Relaxed structures: Fm-3m NaF(100) on Pm-3m SrZrO3(100)

8 cells of NaF(100) on 5 of SrZrO3(100), with [010] along [012]; the film is strained by +1.8% and +1.8% in the plane and −0.4% along its normal. The learned potential PET-MAD placed the film on the substrate, for up to three pairs of terminations. DFT then relaxed up to 6 Å on each side of the interface, with the rest of the substrate held and the rest of the film rigid, and the same atoms of each slab alone.

The strained slab of Fm-3m NaF(100) alone (64 F and 64 Na atoms), relaxed in r2SCAN+rVV10:
128
Lattice="4.1398 8.2797 0 -8.2797 4.1398 0 0 0 30.24" pbc="T T F"
F -0.462 0.475 7.145
F -4.601 2.546 7.143
F -1.495 3.58 7.142
F 1.61 4.616 7.142
F -5.635 5.65 7.142
F -2.53 6.685 7.143
F 0.574 7.724 7.146
F -3.566 9.79 7.143
Na -2.532 1.507 7.179
Na 0.576 2.544 7.176
Na -6.672 3.581 7.177
Na -3.566 4.612 7.174
Na -0.46 5.649 7.177
Na 2.643 6.683 7.176
Na -4.599 7.72 7.176
Na -1.497 8.756 7.176
Na -0.464 0.476 9.443
F -2.531 1.513 9.446
Na -4.6 2.547 9.438
F 0.576 2.546 9.444
F -6.67 3.583 9.445
Na -1.495 3.579 9.437
F -3.565 4.615 9.444
Na 1.609 4.615 9.437
Na -5.635 5.651 9.441
F -0.459 5.653 9.445
Na -2.53 6.683 9.439
F 2.643 6.686 9.444
F -4.6 7.722 9.444
Na 0.573 7.721 9.441
F -1.497 8.757 9.444
Na -3.567 9.789 9.439
F -0.458 0.477 11.718
Na -2.531 1.512 11.72
F -4.598 2.547 11.72
Na 0.578 2.544 11.721
Na -6.668 3.581 11.72
F -1.493 3.582 11.718
Na -3.563 4.615 11.72
F 1.612 4.617 11.719
Na -0.459 5.65 11.72
F -5.633 5.653 11.72
F -2.53 6.687 11.719
Na 2.646 6.686 11.72
Na -4.599 7.719 11.721
F 0.576 7.723 11.72
Na -1.496 8.757 11.72
F -3.564 9.792 11.719
Na -0.459 0.478 13.995
F -2.529 1.513 13.995
Na -4.599 2.548 13.995
F 0.576 2.548 13.995
F -6.669 3.583 13.995
Na -1.494 3.583 13.995
F -3.564 4.617 13.995
Na 1.611 4.617 13.995
Na -5.634 5.652 13.995
F -0.459 5.652 13.995
Na -2.529 6.687 13.995
F 2.646 6.687 13.995
F -4.599 7.722 13.995
Na 0.576 7.722 13.995
F -1.494 8.757 13.995
Na -3.564 9.792 13.995
F -0.459 0.478 16.259
Na -2.529 1.513 16.259
F -4.599 2.548 16.259
Na 0.576 2.548 16.259
Na -6.669 3.583 16.259
F -1.494 3.583 16.259
Na -3.564 4.617 16.259
F 1.611 4.617 16.259
F -5.634 5.652 16.259
Na -0.459 5.652 16.259
F -2.529 6.687 16.259
Na 2.646 6.687 16.259
Na -4.599 7.722 16.259
F 0.576 7.722 16.259
Na -1.494 8.757 16.259
F -3.564 9.792 16.259
Na -0.459 0.478 18.523
F -2.529 1.513 18.523
Na -4.599 2.548 18.523
F 0.576 2.548 18.523
F -6.669 3.583 18.523
Na -1.494 3.583 18.523
F -3.564 4.617 18.523
Na 1.611 4.617 18.523
Na -5.634 5.652 18.523
F -0.459 5.652 18.523
Na -2.529 6.687 18.523
F 2.646 6.687 18.523
F -4.599 7.722 18.523
Na 0.576 7.722 18.523
F -1.494 8.757 18.523
Na -3.564 9.792 18.523
F -0.453 0.482 20.799
Na -2.523 1.516 20.803
F -4.593 2.552 20.799
Na 0.582 2.551 20.803
Na -6.663 3.586 20.803
F -1.488 3.587 20.799
Na -3.558 4.621 20.803
F 1.617 4.622 20.799
F -5.628 5.657 20.799
Na -0.453 5.656 20.803
F -2.523 6.692 20.799
Na 2.652 6.691 20.803
Na -4.593 7.726 20.803
F 0.582 7.727 20.799
Na -1.488 8.761 20.803
F -3.558 9.796 20.799
Na -0.459 0.476 23.065
F -2.528 1.513 23.098
Na -4.598 2.546 23.065
F 0.577 2.548 23.098
F -6.667 3.583 23.098
Na -1.494 3.581 23.065
F -3.563 4.618 23.098
Na 1.611 4.616 23.065
Na -5.633 5.651 23.065
F -0.458 5.653 23.098
Na -2.528 6.686 23.065
F 2.647 6.688 23.098
F -4.598 7.723 23.098
Na 0.576 7.721 23.065
F -1.493 8.757 23.098
Na -3.563 9.791 23.065

The interface (64 F, 64 Na, 75 O, 25 Sr and 25 Zr atoms), relaxed in r2SCAN+rVV10:
253
Lattice="4.1398 8.2797 0 -8.2797 4.1398 0 0 0 50.4" pbc="T T F"
Zr -2.072 2.065 6.849
Zr -6.212 6.205 6.849
Zr -2.072 6.205 6.849
Zr 2.068 6.205 6.849
Zr -2.072 10.345 6.849
O 0.002 2.064 6.862
O -6.204 4.136 6.862
O -2.064 4.136 6.862
O -4.138 6.204 6.862
O 0.002 6.204 6.862
O -6.204 8.276 6.862
O -2.064 8.276 6.862
O 2.075 8.276 6.862
O -4.138 10.344 6.862
O 0.002 10.344 6.862
Sr -4.148 4.134 8.683
Sr -0.008 4.134 8.683
Sr -4.148 8.274 8.683
Sr -0.008 8.274 8.683
Sr 4.132 8.274 8.683
O -2.065 2.068 8.802
O -6.205 6.208 8.802
O -2.065 6.208 8.802
O 2.075 6.208 8.802
O -2.065 10.348 8.802
O -4.136 2.07 10.889
Zr -2.069 2.069 10.894
O 0.004 2.07 10.889
O -6.196 4.139 10.891
O -2.056 4.139 10.891
Zr -6.209 6.209 10.894
O -4.136 6.21 10.889
Zr -2.069 6.209 10.894
O 0.004 6.21 10.889
Zr 2.071 6.209 10.894
O -6.196 8.279 10.891
O -2.056 8.279 10.891
O 2.084 8.279 10.891
O -4.136 10.35 10.889
Zr -2.069 10.349 10.894
Sr 0 0 12.94
O -2.07 2.07 12.94
Sr -4.14 4.14 12.94
Sr 0 4.14 12.94
O -6.21 6.21 12.94
O -2.07 6.21 12.94
O 2.07 6.21 12.94
Sr -4.14 8.28 12.94
Sr 0 8.28 12.94
O -2.07 10.35 12.94
O -4.14 2.07 15.01
Zr -2.07 2.07 15.01
O 0 2.07 15.01
O -6.21 4.14 15.01
O -2.07 4.14 15.01
O 2.07 4.14 15.01
Zr -6.21 6.21 15.01
O -4.14 6.21 15.01
Zr -2.07 6.21 15.01
O 0 6.21 15.01
Zr 2.07 6.21 15.01
O -2.07 8.28 15.01
O 2.07 8.28 15.01
O -4.14 10.35 15.01
Zr -2.07 10.35 15.01
Sr 0 0 17.08
O -2.07 2.07 17.08
Sr -4.14 4.14 17.08
Sr 0 4.14 17.08
O -6.21 6.21 17.08
O -2.07 6.21 17.08
O 2.07 6.21 17.08
Sr -4.14 8.28 17.08
Sr 0 8.28 17.08
O -2.07 10.35 17.08
O -4.14 2.07 19.15
Zr -2.07 2.07 19.15
O 0 2.07 19.15
O -6.21 4.14 19.15
O -2.07 4.14 19.15
O 2.07 4.14 19.15
Zr -6.21 6.21 19.15
O -4.14 6.21 19.15
Zr -2.07 6.21 19.15
O 0 6.21 19.15
Zr 2.07 6.21 19.15
O -2.07 8.28 19.15
O 2.07 8.28 19.15
O -4.14 10.35 19.15
Zr -2.07 10.35 19.15
Sr 0.005 0.012 21.048
Sr -4.152 4.218 21.139
Sr -4.069 8.345 21.113
O -2.013 1.743 21.152
Sr 0.036 4.138 21.234
O -6.104 6.005 21.213
O -2.326 6.371 21.178
O 2.287 6.391 21.235
Sr 0.075 8.291 21.153
O -2.315 10.364 21.296
O -4.156 2.273 22.906
O -2.006 4.14 22.877
O -0.012 6.252 22.925
O -0.008 2.052 23.049
O -6.064 8.294 23.011
Zr -2.129 2.076 23.173
Zr -2.1 6.21 23.242
Zr -6.215 6.187 23.284
Zr 2.082 6.24 23.342
O -2.192 8.272 23.421
O -4.165 6.067 23.493
O 1.964 8.304 23.538
Zr -2.06 10.349 23.483
O -6.302 4.153 23.653
O -4.155 10.422 23.895
Sr -0.101 4.14 24.942
Sr -3.914 3.97 25.036
Sr -0.092 0.415 25.064
Sr -4.536 8.187 25.14
O -1.895 2.369 25.199
O -1.858 5.891 25.239
Sr -0.124 7.959 25.172
O 1.55 5.953 25.282
O -6.495 6.616 25.291
O -1.245 10.186 25.341
F 0.461 0.988 27.549
Na -1.572 2.267 27.465
F -0.254 4.226 27.534
Na -2.221 5.56 27.462
Na 0.967 6.178 27.514
F -4.312 6.532 27.521
Na -6.536 7.223 27.524
F 1.706 8.381 27.48
F -3.588 3.576 27.553
F -1.115 7.619 27.605
Na -0.49 9.829 27.563
Na -5.69 4.394 27.707
F -5.24 9.232 27.656
Na -4.604 11.368 27.828
Na -3.147 8.52 27.878
F -2.536 10.658 27.924
F -1.42 2.267 29.823
Na -0.31 4.294 29.824
F -2.326 5.418 29.836
F 0.792 6.334 29.841
F -6.537 7.348 29.848
Na 1.692 8.477 29.829
Na -3.432 3.389 29.861
F -5.528 4.402 29.931
Na -7.666 5.336 29.891
Na -4.41 6.411 29.864
Na -1.225 7.447 29.894
Na -5.462 9.392 29.943
F -0.313 9.588 29.889
F -3.343 8.446 30.028
F -4.542 11.542 30.003
Na -2.396 10.585 30.06
F -0.31 4.318 32.145
Na -1.374 2.263 32.152
F -3.421 3.326 32.163
Na -5.495 4.359 32.195
F -7.59 5.362 32.179
Na -2.364 5.379 32.155
F -4.443 6.4 32.178
Na 0.742 6.381 32.161
Na -6.531 7.406 32.164
F -1.305 7.435 32.179
Na -3.396 8.453 32.231
F 1.734 8.474 32.166
F -5.488 9.468 32.2
Na -0.302 9.525 32.182
F -2.383 10.556 32.245
Na -4.489 11.569 32.218
F -1.348 2.26 34.462
Na -3.418 3.295 34.462
F -5.488 4.33 34.462
Na -0.313 4.33 34.462
Na -7.558 5.365 34.462
F -2.383 5.365 34.462
Na -4.453 6.4 34.462
F 0.722 6.4 34.462
F -6.523 7.435 34.462
Na -1.348 7.435 34.462
F -3.418 8.47 34.462
Na 1.757 8.47 34.462
Na -5.488 9.505 34.462
F -0.313 9.505 34.462
Na -2.383 10.54 34.462
F -4.453 11.575 34.462
Na -1.348 2.26 36.726
F -3.418 3.295 36.726
Na -5.488 4.33 36.726
F -0.313 4.33 36.726
F -7.558 5.365 36.726
Na -2.383 5.365 36.726
F -4.453 6.4 36.726
Na 0.722 6.4 36.726
Na -6.523 7.435 36.726
F -1.348 7.435 36.726
Na -3.418 8.47 36.726
F 1.757 8.47 36.726
F -5.488 9.505 36.726
Na -0.313 9.505 36.726
F -2.383 10.54 36.726
Na -4.453 11.575 36.726
F -1.348 2.26 38.989
Na -3.418 3.295 38.989
F -5.488 4.33 38.989
Na -0.313 4.33 38.989
Na -7.558 5.365 38.989
F -2.383 5.365 38.989
Na -4.453 6.4 38.989
F 0.722 6.4 38.989
F -6.523 7.435 38.989
Na -1.348 7.435 38.989
F -3.418 8.47 38.989
Na 1.757 8.47 38.989
Na -5.488 9.505 38.989
F -0.313 9.505 38.989
Na -2.383 10.54 38.989
F -4.453 11.575 38.989
Na -1.342 2.264 41.27
F -3.412 3.299 41.266
Na -5.482 4.334 41.27
F -0.307 4.334 41.266
F -7.552 5.369 41.266
Na -2.377 5.369 41.27
F -4.447 6.404 41.266
Na 0.728 6.404 41.27
Na -6.517 7.438 41.27
F -1.342 7.439 41.266
Na -3.412 8.473 41.27
F 1.763 8.474 41.266
F -5.482 9.509 41.266
Na -0.307 9.508 41.27
F -2.377 10.544 41.266
Na -4.447 11.578 41.27
Na -3.417 3.294 43.532
Na -0.313 4.329 43.532
Na -7.557 5.364 43.532
Na -4.452 6.399 43.532
Na -1.347 7.434 43.532
Na 1.757 8.469 43.532
Na -5.487 9.503 43.532
Na -2.382 10.538 43.532
F -1.347 2.26 43.565
F -5.487 4.33 43.565
F -2.382 5.365 43.565
F 0.723 6.4 43.565
F -6.521 7.435 43.565
F -3.417 8.47 43.565
F -0.312 9.505 43.565
F -4.452 11.575 43.565
